Relaxed crystal structures

NaCdOF (P4/mmm), relaxed in r2SCAN:
{"group": "P4/mmm", "cell": {"a": 3.223, "c": 4.914}, "sites": [["Cd", "1a", 0, 0, 0], ["O", "1c", 0.5, 0.5, 0], ["F", "1b", 0, 0, 0.5], ["Na", "1d", 0.5, 0.5, 0.5]]}

Na4CdOF4 (I4/mmm), relaxed in r2SCAN:
{"group": "I4/mmm", "cell": {"a": 3.235, "c": 23.581}, "sites": [["Cd", "2a", 0, 0, 0], ["O", "2b", 0, 0, 0.5], ["F", "4e", 0, 0, 0.1043], ["Na", "4e", 0, 0, 0.2014], ["F", "4e", 0, 0, 0.299], ["Na", "4e", 0, 0, 0.3976]]}

Rb3CdO2(NO3) (C2/c), relaxed in r2SCAN:
{"group": "C2/c", "cell": {"a": 6.102, "b": 21.194, "c": 6.177, "beta": 76.96}, "sites": [["Cd", "4e", 0, 0.0076, 0.25], ["O", "8f", 0.1904, 0.0532, -0.0445], ["Rb", "8f", 0.6266, 0.0882, 0.9638], ["Rb", "4e", 0, 0.1698, 0.25], ["N", "4e", 0, 0.7503, 0.25], ["O", "4e", 0, 0.8091, 0.25], ["O", "8f", 0.5099, 0.2203, 0.4235]]}

Cs3CdO2(NO3) (P-1), relaxed in r2SCAN:
{"group": "P-1", "cell": {"a": 6.582, "b": 11.699, "c": 6.338, "alpha": 75.69, "beta": 76.04, "gamma": 76.4}, "sites": [["Cd", "2i", 1.0042, 0.0277, 0.2305], ["O", "2i", 0.2146, 0.0487, 0.9107], ["O", "2i", 0.84, 0.1208, 0.4955], ["Cs", "2i", 0.5703, 0.1886, 0.8802], ["Cs", "2i", 0.317, 0.1498, 0.4695], ["Cs", "2i", 0.8222, 0.3627, 0.238], ["N", "2i", 0.2751, 0.4693, 0.3213], ["O", "2i", 0.1726, 0.5746, 0.2983], ["O", "2i", 0.3413, 0.4188, 0.4972], ["O", "2i", 0.3132, 0.4128, 0.1655]]}

Cs3CdO2(NO3) (P-1), relaxed in r2SCAN:
{"group": "P-1", "cell": {"a": 7.847, "b": 4.568, "c": 13.29, "alpha": 91.64, "beta": 96.42, "gamma": 75.02}, "sites": [["Cs", "2i", 0.2991, 0.8439, 0.9489], ["Cs", "2i", 0.5049, 0.7711, 0.2725], ["Cs", "2i", 0.9527, 0.0662, 0.3501], ["Cd", "2i", 0.1119, 0.4612, 0.1548], ["O", "2i", 0.3566, 0.3297, 0.1209], ["O", "2i", 0.8701, 0.5897, 0.1948], ["N", "2i", 0.2692, 0.4713, 0.462], ["O", "2i", 0.3222, 0.7006, 0.4875], ["O", "2i", 0.2068, 0.3399, 0.525], ["O", "2i", 0.2733, 0.3776, 0.3719]]}

Cs3CdO2(NO3) (P-1), relaxed in r2SCAN:
{"group": "P-1", "cell": {"a": 6.215, "b": 12.646, "c": 6.38, "alpha": 69.96, "beta": 79.09, "gamma": 71.07}, "sites": [["Cd", "2i", -0.0051, 0.0292, 0.2275], ["O", "2i", 0.1918, 0.0603, 0.9038], ["O", "2i", 0.8008, 0.1167, 0.4723], ["Cs", "2i", 0.5436, 0.1771, 0.8721], ["Cs", "2i", 0.2892, 0.1507, 0.4421], ["Cs", "2i", 0.6989, 0.3791, 0.2918], ["N", "2i", -0.0156, 0.3872, 0.7444], ["O", "2i", 0.0796, 0.3909, 0.8971], ["O", "2i", -0.227, 0.3984, 0.7689], ["O", "2i", 0.0985, 0.3727, 0.5675]]}

Cs5KCd2O4(NO3)2 (P-1), relaxed in r2SCAN:
{"group": "P-1", "cell": {"a": 6.823, "b": 20.324, "c": 6.193, "alpha": 91, "beta": 79.76, "gamma": 89.85}, "sites": [["Cd", "2i", 0.1803, 0.1581, 0.5466], ["Cd", "2i", 0.1744, 0.1376, 0.05], ["O", "2i", 0.3734, 0.1908, 0.2499], ["O", "2i", -0.0197, 0.103, 0.3482], ["O", "2i", 0.0215, 0.2062, 0.8438], ["O", "2i", 0.3182, 0.0833, 0.7545], ["Cs", "2i", 0.8542, 0.2579, 0.2617], ["Cs", "2i", 0.5834, 0.0687, 0.3129], ["Cs", "2i", 0.5924, 0.2065, 0.813], ["Cs", "2i", 0.8894, 0.0343, 0.7643], ["Cs", "2i", 0.1424, 0.3397, 0.7129], ["N", "2i", 0.6049, 0.3826, 0.8179], ["O", "2i", 0.4791, 0.4264, 0.8852], ["O", "2i", 0.7038, 0.3574, 0.9485], ["O", "2i", 0.6309, 0.3626, 0.6219], ["N", "2i", 0.1476, 0.4559, 0.2939], ["O", "2i", 0.0631, 0.403, 0.2567], ["O", "2i", 0.0895, 0.5091, 0.2279], ["O", "2i", 0.2881, 0.455, 0.3994], ["K", "2i", 0.6883, 0.461, 0.2447]]}

Na4CdOF4 (P4/mmm), relaxed in r2SCAN:
{"group": "P4/mmm", "cell": {"a": 3.234, "c": 23.594}, "sites": [["F", "1a", 0, 0, 0], ["Na", "1c", 0.5, 0.5, 0], ["Cd", "2g", 0, 0, 0.1039], ["O", "2h", 0.5, 0.5, 0.1037], ["F", "2g", 0, 0, 0.2081], ["Na", "2h", 0.5, 0.5, 0.2062], ["Na", "2g", 0, 0, 0.3052], ["F", "2h", 0.5, 0.5, 0.3048], ["F", "2g", 0, 0, 0.4025], ["Na", "2h", 0.5, 0.5, 0.4025], ["Na", "1b", 0, 0, 0.5], ["F", "1d", 0.5, 0.5, 0.5]]}

RbCd2MnO4(OH)4 (P-1), relaxed in r2SCAN:
{"group": "P-1", "cell": {"a": 6.901, "b": 6.309, "c": 10.367, "alpha": 96.89, "beta": 68.33, "gamma": 89.02}, "sites": [["Cd", "1a", 0, 0, 0], ["Cd", "1d", 0.5, 0, 0], ["Cd", "2i", 0.2539, 0.499, 0.0036], ["O", "2i", 0.9307, 0.3547, 0.1091], ["O", "2i", 0.4399, 0.3507, 0.1119], ["O", "2i", 0.1819, 0.8658, 0.1234], ["O", "2i", 0.6878, 0.8515, 0.1175], ["H", "2i", 0.8422, 0.3306, 0.2024], ["H", "2i", 0.382, 0.3833, 0.2127], ["H", "2i", 0.1577, 0.9468, 0.2136], ["H", "2i", 0.5883, 0.8915, 0.212], ["Rb", "2i", 0.8237, 0.7242, 0.3572], ["Mn", "2i", 0.2444, 0.749, 0.4996], ["O", "2i", 0.3847, 0.9134, 0.405], ["O", "2i", 0.2156, 0.5446, 0.4036], ["O", "2i", 0.0203, 0.8625, 0.594], ["O", "2i", 0.3556, 0.6773, 0.5996]]}

KCd2MnO4(OH)4 (P-1), relaxed in r2SCAN:
{"group": "P-1", "cell": {"a": 6.88, "b": 6.224, "c": 10.137, "alpha": 96.49, "beta": 69.37, "gamma": 89.18}, "sites": [["Cd", "1a", 0, 0, 0], ["Cd", "1d", 0.5, 0, 0], ["Cd", "2i", 0.2535, 0.4994, 0.0047], ["O", "2i", 0.9345, 0.3552, 0.1115], ["O", "2i", 0.4434, 0.3477, 0.114], ["O", "2i", 0.1832, 0.8623, 0.1262], ["O", "2i", 0.6904, 0.8502, 0.1229], ["H", "2i", 0.8483, 0.33, 0.2062], ["H", "2i", 0.3862, 0.3795, 0.2162], ["H", "2i", 0.1621, 0.9429, 0.2177], ["H", "2i", 0.5877, 0.8922, 0.2165], ["K", "2i", 0.8289, 0.7266, 0.3494], ["Mn", "2i", 0.2421, 0.7497, 0.5013], ["O", "2i", 0.3873, 0.9177, 0.4095], ["O", "2i", 0.203, 0.5532, 0.4003], ["O", "2i", 0.0241, 0.8698, 0.5989], ["O", "2i", 0.3516, 0.6605, 0.6015]]}

KMnO4 (Pnma), relaxed in r2SCAN:
{"group": "Pnma", "cell": {"a": 9.045, "b": 5.644, "c": 7.361}, "sites": [["K", "4c", 0.1817, 0.25, 0.157], ["Mn", "4c", 0.0625, 0.25, 0.6926], ["O", "4c", 0.9026, 0.25, 0.6026], ["O", "4c", 0.1869, 0.25, 0.5395], ["O", "8d", 0.081, 0.0192, 0.8165]]}

K2Cd4MnO4(ClO4)(OH)8 (P1), relaxed in r2SCAN:
{"group": "P1", "cell": {"a": 7.123, "b": 5.994, "c": 10.731, "alpha": 96.5, "beta": 64.71, "gamma": 90.31}, "sites": [["Cd", "1a", 0, 0, 0], ["Cd", "1a", 0.4994, 0.0005, 0.0013], ["Cd", "1a", 0.2551, 0.5004, 0.0022], ["Cd", "1a", 0.7425, 0.5004, 1.0022], ["O", "1a", 0.9319, 0.3607, 0.114], ["O", "1a", 0.0652, 0.6376, 0.8891], ["O", "1a", 0.4273, 0.356, 0.1171], ["O", "1a", 0.5712, 0.6443, 0.8874], ["O", "1a", 0.1721, 0.8595, 0.1175], ["O", "1a", 0.8267, 0.1418, 0.8841], ["O", "1a", 0.6735, 0.8621, 0.1219], ["O", "1a", 0.3259, 0.1426, 0.881], ["H", "1a", 0.8961, 0.3145, 0.2042], ["H", "1a", 0.094, 0.6857, 0.7999], ["H", "1a", 0.3694, 0.3757, 0.217], ["H", "1a", 0.6318, 0.6203, 0.7875], ["H", "1a", 0.1416, 0.8943, 0.2143], ["H", "1a", 0.8562, 0.1019, 0.7878], ["H", "1a", 0.5727, 0.9199, 0.2141], ["H", "1a", 0.433, 0.0969, 0.789], ["K", "1a", 0.7615, 0.7194, 0.3365], ["K", "1a", 0.2369, 0.2806, 0.6631], ["Mn", "1a", 0.2341, 0.7559, 0.4702], ["O", "1a", 0.3816, 0.9597, 0.4151], ["O", "1a", 0.0712, 0.7386, 0.4053], ["O", "1a", 0.117, 0.7994, 0.6359], ["O", "1a", 0.3739, 0.5276, 0.4239], ["Cl", "1a", 0.7738, 0.2442, 0.5309], ["O", "1a", 0.6415, 0.0588, 0.5843], ["O", "1a", 0.9272, 0.2616, 0.5851], ["O", "1a", 0.8749, 0.2015, 0.3805], ["O", "1a", 0.6463, 0.4515, 0.5734]]}

KCd2MnO4(OH)4 (P-1), relaxed in r2SCAN:
{"group": "P-1", "cell": {"a": 5.979, "b": 7.148, "c": 10.069, "alpha": 104.88, "beta": 96.69, "gamma": 90.28}, "sites": [["K", "2i", 0.2842, 0.406, 0.665], ["Cd", "1a", 0, 0, 0], ["Cd", "1c", 0, 0.5, 0], ["Cd", "2i", 0.5, 0.2436, 0.9996], ["Mn", "2i", 0.2424, 0.798, 0.5308], ["O", "2i", 0.04, 0.7076, 0.5882], ["O", "2i", 0.1389, 0.7052, 0.8801], ["O", "2i", 0.1408, 0.2097, 0.884], ["O", "2i", 0.1984, 0.7434, 0.3655], ["O", "2i", 0.2567, 0.0265, 0.5916], ["O", "2i", 0.3566, 0.0441, 0.1145], ["O", "2i", 0.3623, 0.547, 0.112], ["O", "2i", 0.473, 0.7089, 0.5786], ["H", "2i", 0.0816, 0.7146, 0.7884], ["H", "2i", 0.1062, 0.1458, 0.787], ["H", "2i", 0.3126, 0.6064, 0.2008], ["H", "2i", 0.3766, 0.0867, 0.2141]]}

K2Cd4MnO4(ClO4)(OH)8 (P21), relaxed in r2SCAN:
{"group": "P2_1", "cell": {"a": 5.98, "b": 7.129, "c": 18.818, "beta": 93.2}, "sites": [["Cd", "2a", 0.0301, -0.0002, 0.1223], ["Cd", "2a", 0.0209, 0.5, 0.1184], ["Cd", "2a", 0.5213, 0.2536, 0.1269], ["Cd", "2a", 0.5217, 0.7468, 0.129], ["O", "2a", 0.3711, 0.0053, 0.1876], ["O", "2a", 0.3588, 0.5009, 0.1818], ["O", "2a", 0.8739, 0.2498, 0.1808], ["O", "2a", 0.8752, 0.7508, 0.1847], ["H", "2a", 0.3105, 0.0293, 0.2332], ["H", "2a", 0.3609, 0.5013, 0.233], ["H", "2a", 0.8971, 0.2875, 0.2298], ["H", "2a", 0.9228, 0.7052, 0.2314], ["O", "2a", 0.6752, -0.0035, 0.0705], ["O", "2a", 0.6708, 0.5014, 0.0644], ["O", "2a", 0.1806, 0.249, 0.0625], ["O", "2a", 0.1822, 0.7517, 0.064], ["H", "2a", 0.6684, -0.0089, 0.0192], ["H", "2a", 0.6572, 0.5065, 0.0131], ["H", "2a", 0.172, 0.2442, 0.0112], ["H", "2a", 0.1852, 0.7572, 0.0129], ["K", "2a", 0.7221, 0.986, 0.2951], ["K", "2a", 0.2494, 0.6858, 0.4672], ["Mn", "2a", 0.6974, 0.5398, 0.359], ["O", "2a", 0.9222, 0.6498, 0.3423], ["O", "2a", 0.683, 0.3495, 0.315], ["O", "2a", 0.6951, 0.4965, 0.4419], ["O", "2a", 0.4868, 0.6684, 0.3358], ["Cl", "2a", 0.2077, 0.1415, 0.3968], ["O", "2a", 0.0265, 0.0243, 0.4206], ["O", "2a", 0.2076, 0.317, 0.4348], ["O", "2a", 0.1727, 0.1725, 0.3209], ["O", "2a", 0.42, 0.046, 0.4111]]}

K2Cd4MnO4(ClO4)(OH)8 (P-1), relaxed in r2SCAN:
{"group": "P-1", "cell": {"a": 7.121, "b": 5.994, "c": 21.452, "alpha": 96.44, "beta": 64.81, "gamma": 90.32}, "sites": [["Cd", "2i", -0.0015, -0.0001, 0.251], ["Cd", "2i", 0.4993, -0.0008, 0.2504], ["Cd", "2i", 0.2554, 0.4998, 0.2506], ["Cd", "2i", 0.7428, 0.4997, 0.2504], ["O", "2i", 0.9324, 0.3612, 0.3072], ["O", "2i", 0.0655, 0.6384, 0.1948], ["O", "2i", 0.4274, 0.355, 0.3077], ["O", "2i", 0.5705, 0.6437, 0.1928], ["O", "2i", 0.1717, 0.8583, 0.3094], ["O", "2i", 0.8258, 0.1411, 0.1926], ["O", "2i", 0.6727, 0.8576, 0.3107], ["O", "2i", 0.3242, 0.1386, 0.1905], ["H", "2i", 0.8986, 0.3155, 0.3523], ["H", "2i", 0.097, 0.6878, 0.1502], ["H", "2i", 0.3669, 0.3781, 0.3576], ["H", "2i", 0.6277, 0.6233, 0.1429], ["H", "2i", 0.1458, 0.8954, 0.3573], ["H", "2i", 0.8595, 0.1038, 0.1441], ["H", "2i", 0.5667, 0.9036, 0.3568], ["H", "2i", 0.4249, 0.0805, 0.1445], ["K", "2i", 0.7664, 0.7214, 0.4194], ["K", "2i", 0.2402, 0.285, 0.083], ["Mn", "2i", 0.2325, 0.7585, 0.985], ["O", "2i", 0.3813, 0.9601, 0.956], ["O", "2i", 0.0637, 0.7447, 0.9548], ["O", "2i", 0.122, 0.8023, 0.0679], ["O", "2i", 0.3695, 0.5282, 0.9609], ["Cl", "2i", 0.7703, 0.2442, 0.5151], ["O", "2i", 0.638, 0.0582, 0.5412], ["O", "2i", 0.9204, 0.2635, 0.5435], ["O", "2i", 0.8748, 0.2008, 0.44], ["O", "2i", 0.6421, 0.4504, 0.5352]]}
